Relaxed surfaces of Ba4HfMn3P8O32 (C2/m)

Miller indices refer to the conventional cell with roughly a = 16.2 Å, b = 10.3 Å, c = 7.7 Å, beta = 94.6°. A slab's termination, or an adsorbate's site, needn't be the most stable one. Unless it was free, the lattice is the bulk crystal's, which may come from another functional.

A (11-1) slab (8 Ba, 2 Hf, 6 Mn, 64 O and 16 P atoms, net moment 6 μB), relaxed in r2SCAN+U with the first 40 atoms held:
96
Lattice="9.6229 0 0 3.5137 11.3965 0 0 0 27.4201" pbc="T T F"
O 4.826 7.164 11.888
O 10.144 9.886 11.945
O 5.422 9.995 11.949
O 9.468 7.227 11.954
P 6.267 6.682 12.22
P 10.888 6.659 12.242
Ba 2.031 3.205 12.302
Ba 6.843 3.205 12.302
Hf 3.788 8.903 12.302
Mn 8.6 8.903 12.302
P 6.311 11.147 12.361
P 10.932 11.123 12.384
O 7.731 10.579 12.649
O 11.778 7.811 12.654
O 7.055 7.92 12.658
O 12.373 10.642 12.715
O 10.844 5.641 13.418
O 6.13 5.693 13.412
O 2.335 0.496 13.603
O 6.906 0.498 13.58
O 9.405 2.885 13.817
O 4.614 2.809 13.967
O 9.06 8.876 14.153
O 4.254 8.908 14.316
O 2.719 4.086 14.923
O 7.516 4.095 14.887
O 3.283 6.702 14.884
O 8.101 6.669 14.872
P 8.967 3.571 15.092
P 4.165 3.559 15.201
Ba 0 0 15.26
Ba 4.811 0 15.26
Mn 1.757 5.698 15.26
Mn 6.568 5.698 15.26
P 8.972 7.838 15.32
P 4.17 7.826 15.428
O 5.036 4.728 15.649
O 9.854 4.694 15.637
O 5.621 7.302 15.633
O 10.418 7.31 15.598
O 3.731 8.835 7.988
O 8.628 8.855 8.166
O 4.704 4.079 8.514
O 9.6 4.052 8.518
O 3.812 1.745 8.843
O 11.64 10.55 8.776
O 8.637 1.75 8.866
P 3.405 9.876 9.012
O 6.864 10.489 8.961
P 8.267 9.861 9.215
O 4.391 11.047 9.194
Mn 2.432 0.66 9.393
Mn 7.234 0.686 9.37
P 4.74 2.87 9.426
Ba 3.986 6.396 9.359
Ba 8.881 6.389 9.407
O 6.201 2.291 9.454
P 9.572 2.865 9.452
O 9.197 11.054 9.45
O 1.393 2.251 9.569
O 3.289 9.082 10.361
O 8.136 8.964 10.515
O 4.365 3.266 10.856
O 9.153 3.278 10.864
O 6.784 5.932 11.003
O 11.344 5.938 10.974
O 7.543 0.729 11.192
O 2.864 0.777 11.192
O 8.874 2.512 16.246
O 4.045 2.49 16.336
O 8.528 8.568 16.579
O 3.738 8.489 16.726
O 6.055 11.237 16.723
O 10.886 11.154 16.793
O 7.071 5.639 17.044
O 2.242 5.664 17.057
O 5.438 0.906 17.885
O 0.745 0.923 18.046
P 2.179 0.289 18.143
Mn 4.452 2.526 18.108
O 6.02 3.51 18.054
Ba 6.284 8.223 18.147
Ba 11.07 8.225 18.126
P 6.826 0.214 18.163
Hf 9.181 2.57 18.207
O 1.179 3.744 18.36
P 2.247 4.845 18.408
P 6.798 4.813 18.367
O 3.61 4.119 18.565
O 3.072 1.471 18.674
O 7.739 1.312 18.789
O 8.183 4.258 18.785
O 10.17 10.433 19.087
O 5.713 10.541 19.118
O 6.218 5.804 19.321
O 2.043 5.906 19.443

A (100) slab (8 Ba, 2 Hf, 6 Mn, 64 O and 16 P atoms, net moment 6 μB), relaxed in r2SCAN+U with the first 44 atoms held:
96
Lattice="7.7581 0 0 0 10.3448 0 0 0 31.972" pbc="T T F"
O 4.581 1.29 12.13
O 4.581 9.055 12.13
O 4.705 3.773 12.156
O 4.705 6.571 12.156
P 4.864 2.511 13.051
P 4.864 7.834 13.051
O 6.308 2.442 13.495
O 6.308 7.903 13.495
O 2.98 0 13.785
O 2.881 5.172 13.914
O 3.789 2.604 14.138
O 3.789 7.741 14.138
O 0.493 0 14.496
O 0.43 5.172 14.629
P 1.948 0 14.908
P 1.889 5.172 15.056
O 2.177 1.263 15.802
O 2.177 9.082 15.802
O 2.135 3.893 15.906
O 2.135 6.452 15.906
Mn 3.539 2.586 15.986
Ba 7.418 2.586 15.986
Mn 3.539 7.759 15.986
Ba 7.418 7.759 15.986
O 4.942 1.28 16.066
O 4.942 9.065 16.066
O 4.901 3.909 16.17
O 4.901 6.436 16.17
P 5.188 0 16.916
P 5.13 5.172 17.064
O 6.647 0 17.343
O 6.584 5.172 17.476
O 3.288 2.569 17.834
O 3.288 7.776 17.834
O 4.196 0 18.058
O 4.098 5.172 18.187
O 0.77 2.73 18.477
O 0.77 7.614 18.477
P 2.214 2.661 18.921
P 2.214 7.683 18.921
O 2.372 1.399 19.816
O 2.497 3.883 19.842
O 2.497 6.462 19.842
O 2.372 8.946 19.816
O 4.178 0.669 7.76
O 4.963 6.229 7.903
O 4.673 3.688 8.016
Ba 6.971 2.396 8.394
O 4.601 8.817 8.482
P 4.995 4.925 8.78
Mn 3.784 7.208 8.94
P 4.548 10.252 9.069
O 1.715 2.326 9.351
O 6.293 4.799 9.549
O 2.154 7.843 9.547
O 5.897 0.342 9.577
O 3.806 5.436 9.787
O 3.421 0.026 10.088
O 7.654 7.893 10.731
P 1.343 2.447 10.793
P 1.381 7.859 10.885
O 7.578 2.477 10.957
O 1.857 3.784 11.436
O 1.786 6.559 11.646
O 1.834 1.311 11.755
O 1.822 9.061 11.763
Mn 3.189 0.023 11.936
Hf 3.23 5.154 11.927
Ba 7.13 5.156 12.02
Ba 7.064 10.325 12.083
Ba 0.014 5.153 19.888
Mn 3.888 5.195 20.035
Hf 3.847 10.327 20.045
Ba 7.706 10.328 19.951
O 5.254 3.889 20.211
O 5.243 6.483 20.217
O 5.291 1.387 20.325
O 5.22 8.956 20.536
O 7.258 7.648 21.015
P 5.696 2.686 21.087
O 7.181 2.721 21.241
P 5.734 7.62 21.179
O 3.656 5.2 21.883
O 3.271 0.265 22.185
O 4.923 2.67 22.425
O 1.181 5.512 22.394
O 0.785 9.97 22.421
O 5.363 7.499 22.622
P 2.53 5.08 22.903
Mn 3.292 2.037 23.031
P 2.082 10.098 23.191
O 2.479 3.646 23.492
Ba 0.107 7.568 23.579
O 2.404 8.862 23.957
O 2.113 1.059 24.067
O 2.896 5.844 24.212

A (201) slab (8 Ba, 2 Hf, 6 Mn, 64 O and 16 P atoms, net moment 6 μB), relaxed in r2SCAN+U with the first 32 atoms held:
96
Lattice="10.3448 0 0 -5.1724 11.6874 0 0 0 26.2296" pbc="T T F"
P -2.661 11.339 11.434
P 2.661 11.339 11.434
Ba 2.586 3.527 11.786
Ba 7.759 3.527 11.786
Hf 0 9.371 11.786
Mn 5.172 9.371 11.786
P -2.661 7.402 12.138
P 2.661 7.402 12.138
O 3.883 8.243 12.608
O 6.462 8.243 12.608
O -1.399 8.135 12.674
O 1.399 8.135 12.674
O 2.73 6.052 12.817
O 7.614 6.052 12.817
O -2.569 11.316 12.962
O 2.569 11.316 12.962
O 0 3.91 13.299
O 5.172 10.487 13.267
O 5.172 3.956 13.439
O 0 10.505 13.428
O 1.28 1.795 13.556
O 9.065 1.795 13.556
O 3.909 1.837 13.661
O 6.436 1.837 13.661
P 0 2.561 14
P 5.172 2.621 14.147
Mn 2.586 0.726 14.47
Mn 7.759 0.726 14.47
Ba 0 6.57 14.47
Ba 5.172 6.57 14.47
P 5.172 10.519 14.792
P 0 10.579 14.939
O 0.111 3.342 8.122
O 0.009 9.534 8.091
O 5.272 3.253 8.157
O -1.265 7.324 8.225
O 1.275 7.319 8.215
O 3.931 7.399 8.344
O 6.431 7.421 8.33
O 5.166 9.636 8.257
P 0.007 8.152 8.656
P 5.176 8.247 8.803
Mn -2.591 6.365 9.102
Mn 2.592 6.36 9.106
Ba 5.186 0.723 9.24
Ba 0.007 0.702 9.271
P 0.015 4.142 9.39
P 5.184 4.109 9.395
O 3.841 4.939 9.447
O -1.333 4.971 9.48
O 6.421 5.047 9.624
O 1.255 5.076 9.674
O 0.011 8.154 10.195
O 5.181 8.205 10.358
O -0.031 3.163 10.587
O 5.143 3.151 10.617
O -2.556 7.388 10.609
O 2.592 7.39 10.608
O 2.436 0.997 10.716
O 7.902 0.996 10.714
O -1.385 10.637 10.898
O 1.387 10.634 10.899
O -3.891 10.519 10.964
O 3.893 10.522 10.965
O -3.904 11.282 15.279
O 3.905 11.286 15.279
O -1.291 11.321 15.367
O 1.289 11.327 15.367
O 0 2.738 15.523
O 5.171 9.192 15.55
O -2.518 6.903 15.605
O 2.564 6.876 15.627
O 5.15 2.66 15.674
O 0.004 9.246 15.691
O 2.563 1.852 15.935
O 7.773 1.859 15.934
O 6.47 5.045 16.574
O 3.945 5.156 16.828
O -1.36 5.117 16.921
O 1.397 5.093 16.938
P -2.657 6.006 16.859
P 2.645 6.043 16.925
Ba -2.603 9.447 16.99
Ba 2.592 9.487 17.004
Mn 5.173 3.718 17.132
Hf 0.004 3.611 17.255
P 2.693 1.724 17.495
P 7.65 1.738 17.492
O 3.87 2.674 17.925
O 6.474 2.687 17.932
O 2.826 0.312 17.962
O 7.517 0.329 17.967
O 1.426 2.428 18.059
O 8.914 2.447 18.057
O -2.828 6.887 18.064
O 2.688 6.977 18.104

A (401) slab (12 Ba, 3 Hf, 9 Mn, 96 O and 24 P atoms, net moment 11.3 μB), relaxed in r2SCAN+U with the first 60 atoms held:
144
Lattice="10.3448 0 0 -5.1724 18.1031 0 0 0 26.1958" pbc="T T F"
O 5.172 7.095 11.193
O -2.604 16.141 11.332
O 2.604 16.141 11.332
Ba 2.586 2.11 11.365
Ba 7.759 2.11 11.365
O 2.604 6.183 11.398
O 7.741 6.183 11.398
O 0 7.064 11.352
Ba 0 11.162 11.365
Ba 5.172 11.162 11.365
O 0 15.26 11.378
O 5.172 15.229 11.537
O -1.28 18.035 12.542
O 1.28 18.035 12.542
O -1.29 9.011 12.648
O 1.29 9.011 12.648
O 3.773 9.135 12.616
O 6.571 9.135 12.616
O -3.909 18.044 12.654
O 3.909 18.044 12.654
P 0 14.838 12.844
O 5.172 2.027 12.924
P 2.511 5.707 12.851
P 7.834 5.707 12.851
P 5.172 14.851 13.002
O 0 2.03 13.071
O 2.442 4.216 13.098
O 7.903 4.216 13.098
Mn 0 7.691 13.098
Hf 5.172 7.691 13.098
O -2.442 11.167 13.097
O 2.442 11.167 13.097
O 0 13.353 13.125
Mn -2.586 16.743 13.098
Mn 2.586 16.743 13.098
P 5.172 0.531 13.194
P -2.511 9.676 13.345
P 2.511 9.676 13.345
O 5.172 13.356 13.272
P 0 0.545 13.351
O -1.29 6.371 13.548
O 1.29 6.371 13.548
O -1.263 15.442 13.541
O 1.263 15.442 13.541
O 3.773 6.248 13.58
O 6.571 6.248 13.58
O -3.893 15.451 13.653
O 3.893 15.451 13.653
O 5.172 0.154 14.658
O 0 0.123 14.817
Ba 0 4.221 14.831
Ba 5.172 4.221 14.831
O 0 8.318 14.844
O -2.604 9.2 14.798
O 2.604 9.2 14.798
Ba -2.586 13.272 14.831
Ba 2.586 13.272 14.831
O -2.569 17.345 14.863
O 2.569 17.345 14.863
O 5.172 8.288 15.003
O 5.135 2.894 7.825
O 2.576 11.853 7.759
O -2.325 12.437 7.807
O -0.058 2.895 7.866
Ba 5.155 0.292 8.442
Ba 2.565 9.181 8.412
Ba -0.013 0.35 8.45
O 3.912 6.802 8.994
O 6.432 6.872 9.033
O 1.253 6.802 9.126
O 1.312 15.943 9.117
O -1.332 16.002 9.107
O -3.834 16.082 9.118
O 3.804 16.129 9.105
O -1.24 6.911 9.163
P 2.495 12.346 9.168
P -0.022 3.396 9.296
P 5.199 3.389 9.253
P -2.489 12.492 9.288
O 4.999 8.948 9.498
O 1.195 13.116 9.514
O 3.706 13.302 9.533
O 2.635 -0.001 9.615
O 6.49 4.184 9.59
Mn 2.598 5.518 9.556
Mn 7.769 5.645 9.565
O 0.203 8.954 9.648
Mn -0.028 14.581 9.559
O 2.448 18.096 9.616
O 1.309 4.096 9.67
O 3.923 4.145 9.719
O 9.088 4.227 9.713
P 5.162 7.449 9.7
O 6.499 13.249 9.664
Hf 5.135 14.656 9.696
P 0.026 7.463 9.865
P -2.544 16.582 9.862
P 2.505 16.581 9.861
O -1.365 13.337 9.979
O -2.565 11.187 10.054
O -0.05 2.116 10.204
O 5.241 2.118 10.162
O 2.602 11.174 10.161
O 2.638 4.039 16.005
O 7.769 4.11 16.076
O 8.922 1.909 16.248
O -0.142 13.085 16.173
O 5.274 13.071 16.172
P 0.051 7.828 16.298
O -1.127 10.797 16.341
P -2.724 16.766 16.311
P 2.693 16.795 16.324
O 4.059 10.938 16.395
O -2.997 15.317 16.381
O 2.742 15.318 16.416
Mn -0.001 0.632 16.522
O 0.256 6.338 16.475
P 5.16 7.835 16.465
Mn -2.535 9.549 16.54
O 6.621 11.021 16.528
Hf 5.101 0.446 16.572
O 6.41 2.084 16.575
O 1.116 2.168 16.61
O 5.054 6.33 16.619
O 1.387 11.183 16.552
O 3.662 1.884 16.741
Mn 2.622 9.717 16.673
P 7.775 2.765 16.798
P -0.014 11.734 16.86
P 5.276 11.726 16.879
P 2.478 2.862 16.998
O -1.295 8.262 16.98
O -1.412 17.16 17.05
O 3.944 17.474 16.996
O -3.804 17.669 17.02
O 6.453 8.429 17.12
O 1.211 8.501 17.104
O 1.481 17.41 17.086
O 3.916 8.399 17.229
Ba 2.576 6.013 17.794
O 7.986 3.175 18.263
O -0.212 12.07 18.347
O 2.442 3.406 18.396
O 5.223 12.084 18.368
